Relaxed point defects in Sc2WO6 (P321)

Each is one defect in a periodic cell, named by the atoms that it adds and removes. Nearby atoms may have rearranged, and its site needn't be the most stable one. Unless it was free, the lattice is the bulk crystal's, which may come from another functional.

One interstitial F atom (FO54Sc18W9, charge -1), loosely relaxed in r2SCAN:
82
Lattice="8.737 0 -4.7735 -4.3685 7.5664 -4.7735 4.3685 7.5664 4.7735" pbc="T T T"
Sc 5.657 5.305 -7.169
Sc 1.916 7.718 -7.029
Sc 5.574 9.672 -6.95
O 3.729 8.805 -6.188
O 4.304 4.089 -6.09
O 7.265 4.423 -6.091
O 7.475 9.183 -6.1
O 5.688 11.655 -6.065
O 0.192 6.674 -6.023
O 1.278 9.412 -5.974
O 5.792 7.006 -5.888
O 3.018 6.526 -5.767
Sc 7.136 2.809 -4.782
Sc 2.7 4.715 -4.791
W 4.333 7.524 -4.774
Sc -1.168 7.651 -4.775
F 5.383 9.437 -4.777
Sc 2.739 10.367 -4.77
Sc 7.15 12.399 -4.756
Sc 7.57 7.497 -4.737
O 7.327 0.901 -3.854
O 4.146 5.884 -3.796
O -2.978 8.285 -3.699
O 3.162 8.529 -3.664
O 8.596 13.588 -3.702
O 7.47 5.743 -3.554
O 2.889 3.161 -3.463
O 5.669 3.489 -3.461
O 1.388 5.824 -3.454
O 0.207 8.526 -3.48
O 8.883 8.489 -3.479
O 7.268 10.739 -3.483
O 1.285 11.05 -3.484
O 4.556 0.994 -3.41
O 8.704 3.346 -3.377
O -1.368 5.937 -3.44
O 5.776 7.671 -3.382
O 4.216 11.117 -3.428
O 5.81 13.415 -3.404
Sc 5.578 9.728 -2.587
Sc 5.679 5.531 -2.479
Sc 1.304 2.282 -2.359
W 4.377 2.607 -2.386
W 8.757 4.978 -2.364
W 0.001 5.078 -2.406
Sc 1.78 7.614 -2.353
Sc 10.497 7.55 -2.403
W -0.041 10.118 -2.408
W 8.696 10.072 -2.382
Sc 1.332 12.899 -2.381
W 4.424 12.682 -2.342
O 4.307 4.218 -1.366
O 7.332 9.233 -1.367
O 2.993 1.76 -1.28
O 1.265 4.152 -1.29
O 7.286 4.402 -1.31
O 0.176 6.649 -1.292
O 8.883 6.601 -1.316
O 10.106 9.335 -1.321
O 1.442 9.377 -1.336
O 5.629 11.611 -1.346
O -0.041 11.683 -1.305
O 2.922 12.032 -1.26
O -0.153 1.619 -1.084
O 11.814 6.639 -1.095
O 3.092 6.679 -1.062
O 4.272 9.135 -1.076
O 1.439 14.512 -1.074
O 5.852 6.824 -0.908
W -0.014 0.033 -0.024
Sc 2.781 4.813 0
W 4.39 7.59 0.037
Sc 2.752 10.369 -0.031
Sc 7.61 7.584 0.054
O 4.203 6.004 1.108
O 5.818 8.28 1.096
O 3.064 8.505 1.074
O 2.895 3.161 1.333
O 1.411 5.77 1.324
O 1.265 11.025 1.301
O 4.318 11.064 1.307
O 7.407 5.951 1.357

One interstitial F atom (FO54Sc18W9, charge +3), loosely relaxed in r2SCAN:
82
Lattice="8.737 0 -4.7735 -4.3685 7.5664 -4.7735 4.3685 7.5664 4.7735" pbc="T T T"
Sc 5.664 5.343 -7.195
Sc 1.762 7.57 -7.218
Sc 5.64 9.852 -7.172
O 0.06 6.622 -6.221
O 4.274 4.156 -6.128
O 7.269 4.422 -6.099
O 1.383 9.326 -6.086
O 7.35 9.275 -6.102
O 5.651 11.736 -6.106
O 3.028 6.67 -5.854
O 5.803 6.915 -5.885
O 4.176 9.175 -5.857
W 4.364 7.582 -4.883
Sc 7.084 2.811 -4.799
Sc -1.193 7.552 -4.796
Sc 7.599 7.605 -4.792
Sc 7.159 12.385 -4.811
Sc 2.81 4.797 -4.724
Sc 2.675 10.202 -4.663
O 4.206 5.996 -3.752
O 5.825 8.227 -3.8
O 7.419 0.945 -3.738
O -2.935 8.278 -3.735
O 3.118 8.465 -3.67
O 8.587 13.592 -3.735
O 2.922 3.157 -3.465
O 1.384 5.802 -3.487
O -1.356 5.88 -3.498
O 0.165 8.538 -3.502
O 7.205 10.737 -3.495
O 1.255 11.054 -3.452
O 5.78 13.323 -3.454
O 5.658 3.503 -3.448
O 7.398 5.912 -3.392
O 8.895 8.544 -3.45
O 4.266 11.025 -3.448
O 8.563 3.532 -3.342
W 8.904 5.172 -2.485
Sc 5.604 5.343 -2.539
W 8.664 10.17 -2.462
Sc 1.274 2.249 -2.417
W 4.358 2.526 -2.363
W -0.011 5.046 -2.4
Sc 1.749 7.563 -2.404
Sc 5.598 9.672 -2.441
W -0.029 10.073 -2.403
W 4.515 12.501 -2.315
Sc 1.22 12.89 -2.342
Sc 10.486 7.718 -2.243
F 5.623 7.141 -1.401
O 7.312 9.296 -1.359
O 2.903 12.031 -1.366
O 3.016 1.725 -1.311
O 1.285 4.109 -1.326
O 4.365 4.154 -1.335
O 0.156 6.627 -1.326
O 8.913 6.675 -1.306
O 1.36 9.352 -1.315
O 10.033 9.412 -1.263
O 5.666 11.623 -1.253
O -0.053 11.69 -1.307
O -0.196 1.614 -1.105
O 3.049 6.693 -1.062
O 11.82 6.665 -1.106
O 4.141 9.214 -1.057
O 1.435 14.531 -1.117
O 7.348 4.55 -0.967
Sc 2.837 4.764 -0.081
O 6.781 5.562 -0.118
Sc 7.641 7.767 -0.067
Sc 2.715 10.472 -0.06
W -0.006 0.044 -0.012
W 4.184 7.688 0.075
O 5.794 8.231 0.912
O 4.28 6.034 0.981
O 2.998 8.557 1.108
O 7.416 5.922 1.175
O 2.887 3.21 1.308
O 1.463 5.891 1.271
O 8.923 8.547 1.285
O 4.298 11.024 1.293
O 1.236 11.053 1.275

One interstitial F atom (FO54Sc18W9, atomic moments summing to 0.9 μB), loosely relaxed in r2SCAN:
82
Lattice="8.737 0 -4.7735 -4.3685 7.5664 -4.7735 4.3685 7.5664 4.7735" pbc="T T T"
W 4.344 7.563 -9.504
Sc 5.709 5.306 -7.169
Sc 5.707 9.826 -7.164
Sc 1.72 7.572 -7.087
O 0.016 6.594 -6.222
O 4.331 4.107 -6.117
O 7.293 4.357 -6.077
O 5.67 11.689 -6.082
O 5.854 6.9 -5.866
O 4.265 9.133 -5.858
O 7.394 9.375 -5.935
O 3.072 6.66 -5.822
Sc 7.131 2.765 -4.767
Sc 2.805 4.757 -4.789
W 4.402 7.549 -4.769
Sc 7.616 7.528 -4.793
Sc 2.851 10.333 -4.84
Sc -1.135 7.57 -4.717
Sc 7.081 12.399 -4.722
F 0.953 7.869 -4.469
O 7.402 0.876 -3.697
O 4.268 5.954 -3.748
O -2.948 8.247 -3.7
O 5.889 8.2 -3.733
O 8.608 13.538 -3.695
O 3.223 8.499 -3.634
O 2.894 3.123 -3.498
O 8.705 3.435 -3.455
O 5.621 3.493 -3.543
O -1.287 5.828 -3.466
O 7.412 5.864 -3.49
O 8.926 8.501 -3.482
O 7.3 10.734 -3.485
O 1.281 10.953 -3.521
O 4.373 11.005 -3.533
O 5.779 13.388 -3.459
O 1.479 5.65 -3.394
O -0.356 8.488 -2.916
Sc 1.668 7.575 -2.505
Sc 1.356 13.08 -2.451
Sc 1.312 2.148 -2.373
W 4.368 2.537 -2.431
W 0.045 4.963 -2.36
W 8.764 5.047 -2.406
Sc 5.69 5.308 -2.409
Sc 10.538 7.567 -2.392
Sc 5.685 9.77 -2.437
W 8.753 10.077 -2.409
W 4.372 12.564 -2.409
W 0.072 10.305 -2.304
O 5.864 1.9 -1.449
O 4.298 4.136 -1.36
O 1.444 9.378 -1.353
O 2.893 11.936 -1.386
O 3.083 1.69 -1.285
O 1.282 3.999 -1.265
O 7.3 4.4 -1.334
O 0.233 6.533 -1.279
O 8.917 6.622 -1.328
O 7.398 9.247 -1.334
O 10.14 9.331 -1.318
O 5.655 11.677 -1.336
O -0.001 11.792 -1.249
O -0.165 1.555 -1.061
O 11.822 6.638 -1.073
O 3.047 6.695 -1.129
O 5.805 6.917 -1.117
O 4.289 9.187 -1.041
O 1.47 14.489 -1.034
W 4.34 7.557 -0.073
Sc 2.762 4.784 -0.035
Sc 7.57 7.552 -0.015
Sc 2.804 10.353 0.001
O 4.222 5.955 1.003
O 3.069 8.467 1.031
O 5.809 8.126 1.092
O 7.385 5.807 1.191
O 1.414 5.797 1.293
O 8.89 8.504 1.3
O 4.342 10.948 1.329
O 1.308 11.008 1.291
O 2.954 3.255 1.361

One interstitial F atom (FO54Sc18W9, charge +2, atomic moments summing to 0.9 μB), loosely relaxed in r2SCAN:
82
Lattice="8.737 0 -4.7735 -4.3685 7.5664 -4.7735 4.3685 7.5664 4.7735" pbc="T T T"
Sc 5.645 5.357 -7.165
Sc 1.807 7.602 -7.164
Sc 5.643 9.848 -7.157
O 5.664 11.774 -6.181
O 4.266 4.166 -6.098
O 7.265 4.428 -6.095
O 0.168 6.671 -6.096
O 7.319 9.304 -6.055
O 1.368 9.362 -6.087
O 3.057 6.674 -5.84
O 5.811 6.912 -5.822
O 4.205 9.151 -5.831
Sc 7.101 2.809 -4.809
Sc 2.704 4.824 -4.778
Sc -1.158 7.592 -4.765
W 4.37 7.585 -4.798
Sc 7.571 7.657 -4.781
Sc 7.119 12.426 -4.805
Sc 2.703 10.247 -4.667
O 7.445 0.979 -3.712
O 4.176 5.985 -3.728
O 5.795 8.233 -3.693
O -2.931 8.285 -3.714
O 3.077 8.472 -3.662
O 8.572 13.603 -3.72
O 2.916 3.176 -3.493
O 5.67 3.501 -3.461
O 8.726 3.541 -3.539
O 1.365 5.84 -3.468
O -1.372 5.907 -3.474
O 7.399 5.891 -3.458
O 7.22 10.774 -3.484
O 4.271 11.081 -3.48
O 5.751 13.416 -3.487
O 0.14 8.549 -3.435
O 8.879 8.554 -3.422
O 1.268 11.023 -3.362
W 8.946 5.17 -2.642
Sc 5.596 5.356 -2.529
Sc 1.28 2.288 -2.403
W 4.351 2.516 -2.422
W -0.025 5.076 -2.389
Sc 1.732 7.595 -2.365
Sc 5.588 9.839 -2.407
W -0.031 10.125 -2.352
W 8.637 10.172 -2.408
W 4.376 12.671 -2.404
Sc 1.283 12.93 -2.365
Sc 10.446 7.724 -2.222
O 7.481 4.103 -1.43
O 4.32 4.157 -1.386
O 8.837 6.594 -1.355
O 3.016 1.729 -1.329
O 1.294 4.142 -1.333
O 0.138 6.639 -1.293
O 7.323 9.29 -1.322
O -0.073 11.725 -1.284
O 5.615 11.709 -1.331
O 2.898 12.037 -1.321
F 5.781 7.033 -1.22
O 1.344 9.351 -1.246
O 10.049 9.415 -1.246
O -0.182 1.613 -1.105
O 3.1 6.707 -1.079
O 11.796 6.696 -1.084
O 1.438 14.532 -1.076
O 4.172 9.191 -1.048
O 6.636 4.742 -0.576
Sc 2.865 4.76 -0.098
W 0.006 0.052 0.001
Sc 7.597 7.638 0
Sc 2.702 10.483 -0.028
W 4.198 7.695 0.103
O 4.32 6.008 0.96
O 5.778 8.264 0.969
O 2.99 8.532 1.131
O 1.517 5.961 1.196
O 2.909 3.214 1.312
O 7.374 5.989 1.322
O 8.921 8.535 1.269
O 4.294 11.046 1.303
O 1.242 11.054 1.319

One interstitial F atom (FO108Sc36W18, charge +1), loosely relaxed in r2SCAN:
163
Lattice="8.737 0 -9.547 -4.3685 7.5664 -9.547 4.3685 7.5664 9.547" pbc="T T T"
O 3.072 6.639 -15.386
O 5.816 6.92 -15.399
O 4.192 9.134 -15.395
W 4.364 7.549 -14.308
O 4.234 5.975 -13.257
O 5.819 8.238 -13.268
O 3.082 8.484 -13.251
Sc 5.677 5.311 -11.935
Sc 1.788 7.572 -11.93
Sc 5.668 9.812 -11.939
O 4.342 4.109 -10.855
O 7.296 4.398 -10.866
O 0.17 6.634 -10.854
O 7.387 9.248 -10.857
O 5.653 11.676 -10.861
O 1.398 9.336 -10.842
O 3.082 6.643 -10.623
O 5.815 6.897 -10.62
O 4.221 9.154 -10.615
Sc 7.128 2.786 -9.552
Sc 2.784 4.77 -9.554
Sc -1.208 7.543 -9.579
W 4.38 7.564 -9.562
Sc 7.588 7.562 -9.547
Sc 2.774 10.337 -9.547
Sc 7.13 12.347 -9.545
O 7.439 0.921 -8.477
O 4.205 5.997 -8.469
O -2.931 8.22 -8.477
O 5.814 8.227 -8.487
O 3.064 8.484 -8.495
O 8.582 13.547 -8.481
O 1.388 5.761 -8.269
O 4.327 11.023 -8.255
O 5.763 13.368 -8.252
O 2.917 3.166 -8.231
O 8.687 3.446 -8.248
O 5.647 3.456 -8.239
O -1.359 5.874 -8.246
O 7.389 5.872 -8.247
O 0.157 8.513 -8.22
O 8.911 8.5 -8.235
O 7.292 10.727 -8.24
O 1.258 10.989 -8.194
W 4.369 2.518 -7.158
W -0.023 5.027 -7.16
W 8.73 5.04 -7.158
Sc 5.661 5.323 -7.162
Sc 1.87 7.435 -7.204
Sc 5.67 9.808 -7.167
W 8.742 10.083 -7.157
W 4.372 12.611 -7.172
W 0.134 9.947 -7.085
O 3.015 1.682 -6.078
O 5.765 1.765 -6.077
O 1.281 4.119 -6.085
O 4.325 4.105 -6.078
O 9.94 4.061 -6.057
O -1.462 4.405 -6.078
O 7.266 4.399 -6.092
O 0.176 6.63 -6.114
O 8.913 6.615 -6.09
O 1.462 9.226 -6.069
O 7.39 9.249 -6.081
O -1.35 9.325 -6.111
O 10.143 9.329 -6.083
O 5.66 11.675 -6.097
O 8.69 11.67 -6.078
O 2.948 11.946 -6.092
O 4.532 14.186 -6.09
O 3.1 6.627 -5.834
O 5.825 6.9 -5.838
O 4.237 9.145 -5.836
O 0.327 11.593 -5.62
Sc 7.128 2.786 -4.777
Sc 2.772 4.779 -4.77
Sc -1.159 7.544 -4.774
W 4.397 7.567 -4.759
Sc 7.589 7.56 -4.779
Sc 7.124 12.346 -4.779
Sc 2.848 10.368 -4.724
O 4.232 5.983 -3.704
O 5.829 8.237 -3.706
O 3.087 8.485 -3.707
O 4.546 0.94 -3.469
O 2.922 3.164 -3.461
O -0.041 3.456 -3.471
O 5.658 3.452 -3.458
O 8.686 3.454 -3.46
O 1.399 5.801 -3.48
O 10.124 5.796 -3.474
O -1.346 5.882 -3.479
O 7.384 5.873 -3.465
O 0.156 8.517 -3.484
O 8.908 8.506 -3.465
O -1.447 10.746 -3.458
O 7.298 10.737 -3.461
O 4.356 11.029 -3.463
O 10.033 11.02 -3.466
O 3.025 13.437 -3.467
O 5.776 13.37 -3.459
O 1.333 10.997 -3.428
Sc 1.298 2.243 -2.383
W 4.373 2.511 -2.394
W 0.007 5.044 -2.399
W 8.723 5.038 -2.378
Sc 5.662 5.324 -2.38
Sc 1.768 7.576 -2.408
Sc 10.513 7.561 -2.39
Sc 5.688 9.817 -2.376
W -0.001 10.089 -2.378
W 8.749 10.085 -2.39
W 4.38 12.624 -2.372
Sc 1.298 12.885 -2.395
O 3.021 1.663 -1.324
O 1.3 4.118 -1.325
O 4.32 4.106 -1.305
O 7.28 4.398 -1.299
O 0.171 6.621 -1.318
O 8.904 6.62 -1.313
O 1.387 9.323 -1.3
O 7.403 9.263 -1.3
O 10.146 9.33 -1.311
O -0.046 11.677 -1.31
O 5.665 11.682 -1.307
O 2.929 11.969 -1.308
O -0.144 1.582 -1.064
O 11.799 6.648 -1.062
O 3.075 6.673 -1.095
O 5.829 6.936 -1.1
O 4.222 9.18 -1.081
O 1.436 14.459 -1.068
Sc 2.777 4.868 -0.073
W 4.394 7.602 -0.018
Sc 7.586 7.564 -0.001
W 13.085 7.565 0
Sc 2.753 10.345 -0.002
O 4.275 6.003 0.993
F 2.805 3.045 1.071
O 5.824 8.255 1.053
O 3.078 8.48 1.056
O 1.431 5.762 1.326
O 7.361 5.874 1.313
O 8.905 8.505 1.313
O 1.284 11.024 1.312
O 4.306 11.01 1.315
Sc 1.209 2.214 2.396
Sc 5.66 5.326 2.398
Sc 1.789 7.562 2.381
Sc 10.511 7.565 2.392
Sc 5.667 9.815 2.396
Sc 1.28 12.891 2.385
O 3.735 4.247 2.839
O 3.066 6.652 3.725
O 5.808 6.889 3.71
O 4.228 9.145 3.714
Sc 2.703 4.8 4.796
W 4.366 7.567 4.792
Sc 7.578 7.559 4.769
Sc 2.769 10.338 4.773
O 5.819 8.225 5.844
O 3.072 8.493 5.849
O 4.201 5.994 5.865
